Relaxed structures from a DFT study of C on O's site in a stack of monoclinic HfO2(010) between TiN(001) electrodes

They can include metastable forms and reference structures, such as a clean host or a free molecule. Learned potentials proposed many of the starting structures, and made any amorphous part.

A periodic cell (CHf56N60O111Ti60, net moment 0.1 μB), relaxed in r2SCAN:
288
Lattice="10.59 0 0 3.6134 10.0883 0 0.1023 0.1834 29.9502" pbc="T T T"
Ti 7.383 0.648 0.034
Ti 3.295 1.375 0.017
Ti 5.705 3.163 0.049
N 10.067 4.463 0.004
Ti 8.029 4.882 0.012
N 5.963 5.291 0.023
N 12.424 6.143 0.027
Ti 6.289 7.39 0.019
Ti 8.654 9.087 -0.001
N 6.583 9.466 0.021
N 9.417 0.229 0.068
N 5.311 1.074 0.068
Ti 9.703 2.35 0.068
Ti 1.485 4.094 0.063
N 10.716 8.651 0.071
Ti 4.482 9.825 0.069
Ti 12.702 8.236 0.168
N 7.379 0.665 2.133
N 3.269 1.493 2.082
Ti 1.213 1.913 2.095
N 9.748 2.355 2.117
Ti 7.698 2.778 2.126
N 5.641 3.183 2.099
Ti 3.584 3.615 2.071
N 1.526 4.018 2.109
Ti 10.067 4.464 2.114
N 8.009 4.871 2.1
Ti 5.955 5.29 2.107
N 3.898 5.703 2.091
Ti 12.423 6.106 2.142
N 10.374 6.55 2.124
Ti 8.32 6.966 2.116
N 6.273 7.375 2.099
Ti 4.228 7.785 2.105
N 12.739 8.227 2.132
N 8.626 9.062 2.126
Ti 6.587 9.47 2.128
N 4.514 9.898 2.116
Ti 9.428 0.265 2.155
Ti 5.32 1.068 2.152
Ti 10.658 8.643 2.166
N 9.433 0.242 4.232
N 5.322 1.082 4.236
Ti 3.266 1.503 4.213
N 1.214 1.918 4.199
Ti 9.748 2.347 4.22
N 7.69 2.767 4.232
Ti 5.633 3.193 4.185
N 3.583 3.596 4.207
Ti 1.526 4.024 4.211
N 10.06 4.446 4.243
Ti 8.006 4.865 4.245
N 5.951 5.276 4.224
Ti 3.9 5.691 4.237
N 12.43 6.121 4.242
N 8.319 6.961 4.244
Ti 6.263 7.37 4.237
N 4.207 7.797 4.211
Ti 12.736 8.225 4.242
N 6.571 9.48 4.232
Ti 4.514 9.898 4.211
Ti 7.383 0.667 4.259
Ti 10.367 6.543 4.275
N 10.681 8.651 4.26
Ti 8.631 9.05 4.257
Ti 9.447 0.248 6.317
Ti 5.321 1.109 6.318
N 3.267 1.494 6.321
Ti 1.227 1.931 6.287
N 9.745 2.34 6.327
Ti 7.665 2.775 6.333
Ti 3.587 3.58 6.323
N 1.53 4.018 6.337
Ti 5.941 5.249 6.341
N 3.892 5.69 6.336
N 6.26 7.364 6.334
Ti 4.211 7.789 6.313
N 12.741 8.227 6.333
Ti 6.575 9.475 6.347
N 4.518 9.9 6.315
N 7.381 0.669 6.363
N 5.627 3.18 6.368
Ti 10.058 4.434 6.385
N 7.997 4.855 6.356
Ti 12.426 6.114 6.354
N 10.374 6.54 6.356
Ti 8.32 6.948 6.382
Ti 10.668 8.649 6.382
N 8.626 9.072 6.35
N 9.459 0.241 8.448
Ti 7.387 0.783 8.418
N 5.327 1.087 8.444
Ti 3.251 1.508 8.394
N 1.224 1.919 8.362
Ti 9.801 2.272 8.383
N 7.662 2.768 8.447
N 3.55 3.575 8.437
Ti 1.551 3.978 8.395
Ti 7.929 4.764 8.414
Ti 3.902 5.683 8.401
Ti 10.404 6.52 8.38
Ti 6.201 7.343 8.382
N 4.206 7.795 8.388
Ti 12.814 8.275 8.373
Ti 8.603 9.143 8.37
Ti 4.506 9.913 8.374
N 5.932 5.251 8.528
N 12.432 6.152 8.529
N 8.343 6.949 8.536
N 10.665 8.669 8.522
N 6.563 9.45 8.521
N 10.052 4.421 8.574
Ti 5.564 3.147 8.681
O 3.212 1.305 10.428
O 4.498 9.884 10.446
O 7.721 0.623 10.527
O 9.919 2.234 10.461
O 3.847 5.667 10.464
O 6.381 7.299 10.492
O 12.643 8.336 10.537
O 5.222 3.343 10.591
O 12.105 4.235 10.585
O 7.993 4.912 10.569
O 10.43 6.56 10.643
O 8.564 8.965 10.644
Hf 10.634 8.936 10.699
Hf 10.01 4.128 10.796
Hf 8.33 6.88 10.773
Hf 6.401 9.479 10.784
Hf 12.622 6.295 10.886
Hf 9.694 0.322 11.205
Hf 5.668 5.248 11.323
Hf 3.192 2.995 11.439
O 5.231 6.701 12.603
O 1.617 2.63 12.659
O 10.899 8.914 12.7
O 9.676 4.181 12.782
O 4.126 4.282 12.797
O 12.583 6.144 12.84
O 8.478 6.839 12.845
O 6.288 9.358 12.813
O 9.307 1.398 12.931
O 4.16 1.732 12.89
O 6.74 4.289 12.891
O 3.324 9.124 12.861
Hf 4.798 8.087 13.833
Hf 10.725 2.751 13.893
Hf 5.436 3.033 13.907
Hf 9.904 7.832 14.034
Hf 8.223 5.024 14.159
Hf 3.76 0.271 14.28
Hf 2.896 5.207 14.339
Hf 12.746 10.015 14.359
O 5.588 1.183 14.841
O 10.026 6.053 14.797
O 10.778 1.067 14.995
O 4.508 6.277 15.011
O 1.499 3.819 15.19
O 8.593 8.849 15.191
O 11.236 8.831 15.286
O 6.023 8.885 15.328
O 4.195 3.748 15.385
O 9.419 3.724 15.384
O 6.822 3.78 15.352
O 3.377 8.736 15.464
O 7.342 6.253 15.606
O 8.193 1.173 15.746
O 2.853 1.274 15.678
O 12.553 6.229 15.783
Hf 6.465 0.156 16.414
Hf 10.877 5.147 16.438
Hf 5.591 5.212 16.414
Hf 4.767 10.17 16.507
Hf 2.873 2.928 16.907
Hf 8.163 2.889 16.884
Hf 7.339 7.927 16.852
Hf 12.613 7.93 16.949
O 10.66 6.968 17.317
O 1.151 1.873 17.506
O 6.404 1.872 17.488
O 5.644 6.919 17.485
O 8.753 9.313 17.803
O 1.629 4.279 17.934
O 4.307 4.289 17.882
O 9.584 4.281 17.899
O 6.153 9.361 17.934
O 3.479 9.49 17.923
O 6.942 4.314 17.979
O 11.352 9.392 17.976
O 3.782 1.85 18.346
O 9.042 1.854 18.396
O 8.209 6.899 18.39
C 2.723 7.018 18.582
Hf 5.528 2.918 19.032
Hf 10.81 2.892 19.024
Hf 4.581 7.854 19.017
Hf 10.018 7.914 18.979
Hf 8.249 5.131 19.448
Hf 2.947 5.203 19.436
Hf 12.709 10.14 19.434
Hf 7.403 10.169 19.423
O 5.555 1.139 20.082
O 10.82 1.172 20.1
O 4.791 6.116 20.063
O 10.058 6.171 20.059
O 1.521 3.74 20.477
O 6.864 3.723 20.483
O 5.991 8.822 20.479
O 8.645 8.794 20.542
O 11.28 8.778 20.518
O 4.255 3.69 20.628
O 9.473 3.747 20.584
O 3.361 8.849 20.653
O 2.906 1.15 20.921
O 8.184 1.127 20.982
O 7.369 6.164 20.963
O 12.737 6.103 21.159
Hf 1.141 0.147 21.574
Hf 5.624 5.115 21.599
Hf 10.917 5.141 21.584
Hf 10.056 10.202 21.586
Hf 2.906 2.861 22.016
Hf 7.311 7.923 21.963
Hf 12.642 7.924 22.022
Hf 8.23 2.837 22.079
O 1.164 1.858 22.698
O 10.893 6.842 22.743
O 5.552 6.889 22.685
O 6.462 1.788 22.82
O 1.745 4.233 23.14
O 6.951 4.226 23.113
O 4.325 4.296 23.131
O 9.613 4.349 23.063
O 6.133 9.337 23.091
O 11.409 9.296 23.139
O 3.462 9.413 23.1
O 8.736 9.35 23.094
O 8.216 6.887 23.484
O 3.747 1.842 23.612
O 9.274 1.825 23.557
O 2.929 6.999 23.677
Hf 4.722 8.102 24.141
Hf 5.476 2.897 24.246
Hf 10.887 3.014 24.188
Hf 9.939 7.915 24.16
Hf 2.992 5.21 24.527
Hf 8.196 5.137 24.554
Hf 7.357 10.083 24.607
Hf 12.621 10.09 24.634
O 5.204 1.261 25.536
O 11.874 4.819 25.494
O 4.795 6.576 25.547
O 9.373 3.768 25.649
O 6.803 3.944 25.608
O 9.618 6.345 25.595
O 8.562 8.729 25.617
O 11.15 8.877 25.585
O 5.869 9.073 25.63
O 0.935 1.844 25.651
O 4.143 3.985 25.741
O 3.3 8.87 25.724
O 7.964 1.351 25.76
Hf 10.007 10.156 26.615
Hf 6.034 5.435 26.921
Hf 10.533 4.869 27.022
Hf 7.924 2.863 27.183
Hf 8.505 7.276 27.227
Hf 4.601 8.166 27.159
Hf 1.163 1.831 27.615
Hf 3.72 3.744 27.749
O 3.191 1.814 27.828
O 8.129 5.066 27.75
O 6.455 7.36 27.772
O 9.879 2.784 27.899
O 5.837 3.509 27.899
O 1.643 4.024 27.901
O 4.129 5.919 27.87
O 10.39 6.651 27.944
O 8.92 9.157 28.002
O 4.511 9.994 27.961
O 7.343 1.083 28.062
N 4.288 7.99 29.801
N 1.291 2.061 29.907
N 7.81 2.969 29.915
N 3.694 3.788 29.891
Ti 3.997 5.98 29.935
Ti 10.5 6.745 29.932
N 8.425 7.149 29.889

A periodic cell (CHf56N60O111Ti60), relaxed in r2SCAN:
288
Lattice="10.59 0 0 3.6134 10.0883 0 0.1023 0.1834 29.9502" pbc="T T T"
Ti 3.291 1.372 0.027
Ti 8.026 4.891 0.03
N 5.956 5.292 0.019
Ti 3.89 5.791 -0.002
N 12.417 6.144 0.022
Ti 6.279 7.396 0.023
Ti 8.648 9.086 0.011
N 6.575 9.466 0.014
N 9.411 0.234 0.062
Ti 7.372 0.647 0.055
N 5.306 1.077 0.064
Ti 9.698 2.352 0.072
Ti 5.703 3.166 0.059
Ti 1.476 4.103 0.065
N 10.707 8.654 0.063
Ti 4.474 9.829 0.066
Ti 12.692 8.238 0.161
N 7.373 0.667 2.139
N 3.262 1.494 2.084
Ti 1.207 1.914 2.091
N 9.742 2.357 2.117
Ti 7.692 2.781 2.123
N 5.635 3.185 2.108
Ti 3.578 3.616 2.066
N 1.52 4.02 2.111
Ti 10.063 4.467 2.112
N 8.003 4.874 2.104
Ti 5.949 5.293 2.111
N 3.892 5.704 2.095
Ti 12.417 6.109 2.139
N 10.367 6.553 2.127
Ti 8.312 6.97 2.113
N 6.266 7.377 2.101
Ti 4.22 7.787 2.087
N 12.733 8.229 2.129
N 8.619 9.065 2.128
Ti 6.58 9.472 2.124
N 4.508 9.9 2.113
Ti 9.424 0.265 2.153
Ti 5.312 1.07 2.152
Ti 10.653 8.645 2.167
N 9.428 0.242 4.234
N 5.317 1.083 4.24
Ti 3.26 1.506 4.21
N 1.208 1.919 4.199
Ti 9.742 2.348 4.22
N 7.685 2.769 4.234
Ti 5.628 3.196 4.199
N 3.576 3.598 4.212
Ti 1.52 4.027 4.213
N 10.054 4.447 4.246
Ti 8.001 4.869 4.246
N 5.944 5.279 4.23
Ti 3.894 5.693 4.238
N 12.424 6.123 4.247
N 8.312 6.964 4.249
Ti 6.256 7.371 4.242
N 4.201 7.798 4.208
Ti 12.731 8.225 4.247
N 6.565 9.482 4.234
Ti 4.507 9.898 4.212
Ti 7.378 0.668 4.26
Ti 10.362 6.546 4.278
N 10.675 8.652 4.268
Ti 8.627 9.051 4.259
Ti 9.441 0.248 6.325
Ti 5.316 1.103 6.325
N 3.26 1.496 6.321
Ti 1.219 1.931 6.29
N 9.739 2.341 6.327
Ti 7.665 2.775 6.341
Ti 3.574 3.584 6.335
N 1.522 4.019 6.338
N 3.885 5.691 6.341
N 6.253 7.367 6.336
Ti 4.204 7.789 6.321
N 12.736 8.228 6.339
N 4.511 9.901 6.315
N 7.377 0.669 6.367
N 5.62 3.182 6.382
Ti 10.052 4.439 6.396
N 7.989 4.857 6.36
Ti 5.934 5.258 6.352
Ti 12.42 6.116 6.368
N 10.369 6.543 6.362
Ti 8.317 6.952 6.398
Ti 10.664 8.65 6.395
N 8.621 9.073 6.354
Ti 6.569 9.476 6.354
Ti 7.386 0.782 8.424
Ti 3.243 1.51 8.392
N 1.216 1.92 8.366
Ti 9.79 2.271 8.383
Ti 1.546 3.974 8.393
Ti 7.919 4.758 8.415
Ti 3.891 5.684 8.406
Ti 10.411 6.524 8.389
Ti 6.184 7.344 8.382
N 4.2 7.796 8.4
Ti 12.813 8.276 8.379
Ti 8.605 9.165 8.375
Ti 4.5 9.917 8.373
N 9.453 0.241 8.471
N 5.319 1.086 8.456
N 7.662 2.767 8.458
N 3.537 3.576 8.46
N 6.561 9.45 8.532
Ti 5.559 3.138 8.618
N 10.044 4.425 8.586
N 5.925 5.256 8.567
N 12.429 6.152 8.561
N 8.34 6.952 8.551
N 10.66 8.673 8.556
O 3.197 1.314 10.436
O 9.915 2.234 10.481
O 3.839 5.646 10.498
O 6.375 7.31 10.497
O 4.496 9.878 10.462
O 7.711 0.628 10.553
O 5.206 3.337 10.625
O 12.095 4.234 10.619
O 7.971 4.914 10.593
O 12.641 8.338 10.569
O 10.433 6.563 10.689
Hf 8.329 6.893 10.711
Hf 10.637 8.941 10.715
O 8.57 8.976 10.706
Hf 9.998 4.135 10.769
Hf 6.404 9.481 10.759
Hf 12.618 6.296 10.887
Hf 9.691 0.319 11.187
Hf 5.706 5.226 11.247
Hf 3.192 3.021 11.392
O 5.263 6.648 12.598
O 1.63 2.596 12.675
O 9.669 4.154 12.792
O 4.076 4.25 12.849
O 10.959 8.964 12.785
O 6.291 9.316 12.819
O 9.312 1.347 12.944
O 4.172 1.698 12.881
O 6.733 4.275 12.886
O 12.574 6.175 12.888
O 8.503 6.816 12.868
O 3.334 9.076 12.879
Hf 4.814 8.039 13.792
Hf 10.709 2.687 13.854
Hf 5.425 3.011 13.87
Hf 9.914 7.804 14.016
Hf 8.233 5.006 14.108
Hf 3.757 0.247 14.248
Hf 2.886 5.185 14.331
Hf 12.722 9.915 14.346
O 10.057 6.036 14.815
O 5.567 1.169 14.862
O 10.753 1.008 15
O 4.502 6.25 14.997
O 1.491 3.791 15.195
O 8.601 8.823 15.185
O 6.824 3.761 15.336
O 6.002 8.844 15.345
O 4.208 3.715 15.402
O 9.42 3.696 15.373
O 11.269 8.71 15.399
O 3.333 8.679 15.525
O 7.322 6.239 15.625
O 8.165 1.128 15.715
O 2.818 1.218 15.662
O 12.636 6.131 15.967
Hf 6.456 0.122 16.39
Hf 10.85 5.105 16.424
Hf 5.594 5.204 16.37
Hf 4.72 10.103 16.481
Hf 2.845 2.873 16.833
Hf 8.152 2.859 16.832
Hf 7.303 7.92 16.839
Hf 12.558 7.838 17.074
O 10.638 6.922 17.359
O 1.128 1.823 17.492
O 6.41 1.841 17.49
O 5.529 6.92 17.504
O 8.728 9.309 17.795
O 1.63 4.221 17.932
O 4.289 4.314 17.866
O 9.573 4.261 17.888
O 6.932 4.292 17.954
O 3.477 9.328 17.961
O 6.125 9.341 17.967
O 11.335 9.385 17.986
O 3.781 1.87 18.325
O 9.065 1.819 18.353
O 8.168 6.897 18.375
Hf 5.552 2.907 18.999
Hf 10.796 2.872 18.995
C 13.001 7.093 19.046
Hf 9.985 7.932 18.995
Hf 4.656 7.915 19.115
Hf 2.989 5.022 19.355
Hf 8.225 5.13 19.426
Hf 12.691 10.145 19.442
Hf 7.397 10.193 19.41
O 5.543 1.168 20.08
O 10.827 1.195 20.099
O 4.73 6.13 20.073
O 9.98 6.2 20.082
O 6.848 3.743 20.467
O 1.556 3.865 20.462
O 12.685 6.577 20.471
O 5.969 8.832 20.482
O 8.617 8.825 20.525
O 11.238 8.856 20.53
O 4.225 3.722 20.597
O 9.479 3.752 20.555
O 3.387 8.923 20.685
O 2.905 1.181 20.909
O 7.336 6.195 20.916
O 8.19 1.163 20.969
Hf 1.155 0.206 21.609
Hf 6.43 0.159 21.594
Hf 5.647 5.141 21.606
Hf 10.871 5.147 21.556
Hf 7.34 7.928 21.986
Hf 2.938 2.875 22.062
Hf 8.247 2.855 22.102
Hf 12.658 8.065 22.053
O 1.181 1.933 22.689
O 5.62 6.897 22.708
O 11.024 6.853 22.679
O 6.474 1.822 22.819
O 1.786 4.345 23.042
O 9.642 4.376 23.001
O 4.35 4.299 23.122
O 6.974 4.26 23.107
O 6.155 9.359 23.076
O 8.764 9.351 23.08
O 11.44 9.351 23.144
O 3.481 9.463 23.124
O 8.318 6.867 23.405
O 3.008 6.964 23.487
O 3.755 1.848 23.616
O 9.29 1.87 23.553
Hf 10.91 3.092 24.213
Hf 9.984 7.913 24.151
Hf 4.741 8.126 24.164
Hf 5.494 2.912 24.281
Hf 3.044 5.245 24.541
Hf 8.184 5.175 24.597
Hf 7.373 10.078 24.632
Hf 12.662 10.149 24.69
O 11.887 4.793 25.438
O 5.225 1.254 25.53
O 4.72 6.554 25.51
O 0.859 1.83 25.629
O 9.388 3.807 25.611
O 6.811 3.928 25.608
O 9.654 6.363 25.564
O 8.597 8.717 25.574
O 11.182 8.895 25.57
O 5.892 9.074 25.614
O 4.148 3.966 25.716
O 3.311 8.845 25.705
O 7.988 1.375 25.778
Hf 10.023 10.151 26.628
Hf 6.036 5.437 26.911
Hf 10.536 4.87 27.039
Hf 7.912 2.874 27.236
Hf 8.502 7.277 27.227
Hf 4.557 8.124 27.244
Hf 1.158 1.828 27.621
O 8.131 5.076 27.724
O 6.439 7.36 27.744
O 3.181 1.815 27.78
Hf 3.72 3.739 27.772
O 4.125 5.92 27.841
O 9.879 2.815 27.878
O 5.838 3.521 27.885
O 1.645 4.04 27.87
O 10.386 6.655 27.924
O 4.498 9.991 27.931
O 8.904 9.161 27.974
O 7.338 1.082 28.061
N 4.278 7.99 29.74
N 1.284 2.062 29.882
N 7.806 2.976 29.892
N 3.687 3.785 29.885
N 10.163 4.652 29.943
Ti 10.496 6.75 29.947
N 8.417 7.154 29.872

A periodic cell (CHf56N60O111Ti60), relaxed in r2SCAN:
288
Lattice="10.59 0 0 3.6134 10.0883 0 0.1023 0.1834 29.9502" pbc="T T T"
Ti 3.295 1.374 0.03
Ti 8.029 4.887 0.03
N 5.96 5.292 0.021
Ti 3.893 5.794 0.002
N 12.421 6.145 0.027
Ti 6.283 7.397 0.028
Ti 8.652 9.087 0.015
N 6.58 9.466 0.023
N 9.416 0.233 0.068
Ti 7.376 0.648 0.055
N 5.31 1.077 0.069
Ti 9.7 2.349 0.075
Ti 5.707 3.164 0.059
Ti 1.48 4.103 0.068
N 10.712 8.654 0.07
Ti 4.48 9.827 0.072
Ti 12.697 8.239 0.167
N 7.38 0.667 2.142
N 3.268 1.495 2.088
Ti 1.212 1.915 2.096
N 9.747 2.357 2.121
Ti 7.697 2.78 2.127
N 5.641 3.186 2.11
Ti 3.584 3.617 2.071
N 1.526 4.021 2.114
Ti 10.068 4.467 2.115
N 8.008 4.874 2.106
Ti 5.955 5.293 2.112
N 3.898 5.705 2.099
Ti 12.422 6.109 2.143
N 10.373 6.553 2.129
Ti 8.318 6.97 2.116
N 6.273 7.377 2.106
Ti 4.226 7.788 2.094
N 12.739 8.229 2.134
N 8.625 9.065 2.133
Ti 6.586 9.472 2.13
N 4.514 9.9 2.119
Ti 9.43 0.266 2.157
Ti 5.318 1.071 2.156
Ti 10.659 8.645 2.171
N 9.435 0.244 4.239
N 5.325 1.085 4.242
Ti 3.268 1.507 4.214
N 1.216 1.921 4.202
Ti 9.75 2.349 4.222
N 7.693 2.77 4.236
Ti 5.635 3.197 4.203
N 3.584 3.6 4.214
Ti 1.528 4.028 4.216
N 10.062 4.449 4.248
Ti 8.008 4.871 4.247
N 5.952 5.28 4.231
Ti 3.902 5.694 4.241
N 12.431 6.124 4.249
Ti 6.264 7.372 4.243
N 4.209 7.799 4.213
N 6.573 9.483 4.237
Ti 4.514 9.899 4.217
Ti 7.386 0.669 4.264
Ti 10.369 6.548 4.28
N 8.32 6.965 4.251
Ti 12.739 8.227 4.251
N 10.683 8.653 4.271
Ti 8.635 9.052 4.262
Ti 9.451 0.251 6.331
Ti 5.327 1.105 6.325
N 3.271 1.498 6.321
Ti 1.228 1.934 6.29
N 9.749 2.344 6.328
Ti 7.675 2.777 6.341
Ti 3.583 3.585 6.337
N 1.532 4.021 6.339
N 3.895 5.692 6.341
N 6.263 7.369 6.337
Ti 4.213 7.79 6.323
N 12.746 8.231 6.34
N 4.521 9.903 6.316
N 7.388 0.671 6.369
N 5.63 3.184 6.383
Ti 10.063 4.442 6.397
N 7.999 4.859 6.36
Ti 5.944 5.261 6.353
Ti 12.429 6.119 6.371
N 10.379 6.546 6.361
Ti 8.327 6.954 6.4
Ti 10.675 8.652 6.398
N 8.632 9.075 6.355
Ti 6.579 9.478 6.356
Ti 7.395 0.787 8.425
Ti 3.256 1.514 8.388
N 1.228 1.923 8.365
Ti 9.8 2.28 8.383
Ti 1.556 3.974 8.393
Ti 7.93 4.759 8.413
Ti 3.904 5.683 8.404
Ti 10.425 6.529 8.388
Ti 6.191 7.345 8.383
N 4.212 7.797 8.403
Ti 12.827 8.279 8.379
Ti 8.619 9.169 8.373
Ti 4.516 9.92 8.369
N 9.467 0.246 8.489
N 5.331 1.088 8.454
N 7.675 2.77 8.458
N 3.549 3.576 8.467
N 8.35 6.955 8.549
N 6.576 9.451 8.531
Ti 5.575 3.14 8.61
N 10.055 4.432 8.585
N 5.937 5.259 8.565
N 12.441 6.155 8.559
N 10.672 8.678 8.56
O 3.219 1.318 10.431
O 7.713 0.635 10.55
O 9.929 2.255 10.478
O 3.85 5.622 10.497
O 6.384 7.309 10.505
O 4.521 9.884 10.451
O 5.239 3.335 10.62
O 12.106 4.237 10.609
O 7.981 4.914 10.596
O 12.653 8.342 10.567
O 10.446 6.568 10.69
Hf 8.34 6.895 10.688
Hf 10.652 8.945 10.714
O 8.586 8.977 10.722
Hf 6.428 9.487 10.748
Hf 10.01 4.156 10.767
Hf 12.632 6.297 10.867
Hf 9.71 0.329 11.138
Hf 5.72 5.224 11.251
Hf 3.22 3.038 11.36
O 1.659 2.59 12.649
O 5.237 6.648 12.597
O 4.111 4.248 12.828
O 9.718 4.207 12.805
O 10.989 9 12.805
O 3.347 9.121 12.841
O 6.302 9.316 12.813
O 9.306 1.385 12.905
O 4.194 1.701 12.871
O 6.754 4.282 12.894
O 12.574 6.167 12.866
O 8.529 6.8 12.865
Hf 10.73 2.686 13.809
Hf 4.821 8.065 13.768
Hf 5.439 3.012 13.869
Hf 9.899 7.807 13.994
Hf 8.232 5.01 14.132
Hf 3.761 0.262 14.238
Hf 2.921 5.195 14.303
Hf 12.689 9.965 14.267
O 5.558 1.183 14.876
O 10.755 1.025 14.979
O 9.967 6.125 14.992
O 4.505 6.273 15.019
O 1.515 3.774 15.167
O 8.598 8.83 15.155
O 6.834 3.76 15.348
O 6.007 8.848 15.343
O 4.217 3.719 15.397
O 9.438 3.679 15.352
O 3.347 8.725 15.43
O 11.237 8.723 15.389
O 7.287 6.243 15.589
O 8.165 1.131 15.696
O 2.814 1.221 15.658
O 12.595 6.172 15.829
Hf 6.439 0.149 16.417
Hf 10.901 4.987 16.369
Hf 5.588 5.195 16.39
Hf 4.744 10.117 16.446
Hf 8.153 2.854 16.841
Hf 7.358 7.897 16.83
Hf 2.888 2.873 16.868
Hf 12.588 7.966 16.855
O 1.153 1.772 17.513
O 6.411 1.861 17.502
O 5.615 6.907 17.536
O 11.005 6.707 17.599
O 8.769 9.286 17.794
O 1.624 4.161 17.907
O 9.587 4.221 17.874
O 4.246 4.334 17.884
O 3.489 9.137 17.939
O 11.364 9.413 17.944
O 6.93 4.297 17.959
O 6.164 9.329 17.966
O 3.817 1.84 18.309
O 9.073 1.768 18.329
O 8.351 6.825 18.25
C 12.154 6.842 18.666
Hf 10.785 2.833 18.998
Hf 5.515 2.955 19.015
Hf 10.127 7.874 19.084
Hf 4.794 7.99 19.102
Hf 8.235 5.13 19.44
Hf 2.772 5.165 19.425
Hf 7.465 10.197 19.422
Hf 12.664 10.129 19.466
O 4.539 6.207 19.969
O 10.809 1.093 20.066
O 5.553 1.183 20.099
O 9.876 6.21 20.251
O 1.498 3.754 20.438
O 9.453 3.719 20.542
O 6.818 3.772 20.474
O 6.006 8.844 20.461
O 4.198 3.738 20.593
O 3.344 8.749 20.568
O 8.648 8.818 20.552
O 11.269 8.848 20.59
O 7.187 6.256 20.79
O 2.897 1.157 20.901
O 8.179 1.163 20.96
O 12.76 6.091 21.184
Hf 6.431 0.149 21.63
Hf 1.134 0.168 21.609
Hf 10.898 5.138 21.619
Hf 5.55 5.163 21.558
Hf 2.908 2.863 22.035
Hf 7.328 7.914 21.988
Hf 8.215 2.867 22.101
Hf 12.649 7.916 22.069
O 5.527 6.913 22.65
O 1.147 1.869 22.668
O 6.47 1.824 22.832
O 10.929 6.839 22.775
O 9.595 4.344 23.035
O 1.732 4.224 23.134
O 4.298 4.313 23.11
O 6.911 4.296 23.073
O 6.142 9.337 23.063
O 3.456 9.403 23.058
O 8.74 9.355 23.1
O 11.41 9.313 23.158
O 8.247 6.861 23.413
O 9.264 1.834 23.545
O 3.741 1.846 23.591
O 2.922 7.007 23.701
Hf 10.866 3.036 24.226
Hf 9.948 7.923 24.183
Hf 4.718 8.115 24.18
Hf 5.455 2.933 24.263
Hf 2.974 5.21 24.553
Hf 8.162 5.16 24.59
Hf 7.353 10.088 24.626
Hf 12.621 10.11 24.669
O 5.202 1.267 25.52
O 11.84 4.797 25.478
O 4.77 6.571 25.541
O 0.899 1.826 25.64
O 9.359 3.781 25.631
O 6.79 3.928 25.597
O 9.607 6.354 25.579
O 8.557 8.728 25.6
O 11.151 8.884 25.6
O 5.874 9.087 25.611
O 4.123 3.97 25.721
O 3.314 8.885 25.712
O 7.973 1.356 25.771
Hf 9.997 10.164 26.631
Hf 6.038 5.441 26.925
Hf 10.512 4.861 27.058
Hf 7.91 2.865 27.219
Hf 8.495 7.278 27.236
Hf 4.564 8.128 27.236
Hf 1.164 1.826 27.631
O 8.132 5.065 27.735
O 3.188 1.817 27.8
Hf 3.718 3.745 27.776
O 6.44 7.368 27.762
O 9.875 2.798 27.886
O 5.836 3.513 27.887
O 1.64 4.035 27.887
O 4.121 5.927 27.852
O 10.383 6.655 27.931
O 4.513 9.99 27.947
O 8.905 9.163 27.99
O 7.335 1.082 28.064
N 4.283 7.99 29.759
N 1.289 2.062 29.893
N 7.808 2.973 29.902
N 3.69 3.787 29.892
N 10.167 4.65 29.944
Ti 10.5 6.752 29.945
N 8.421 7.153 29.88
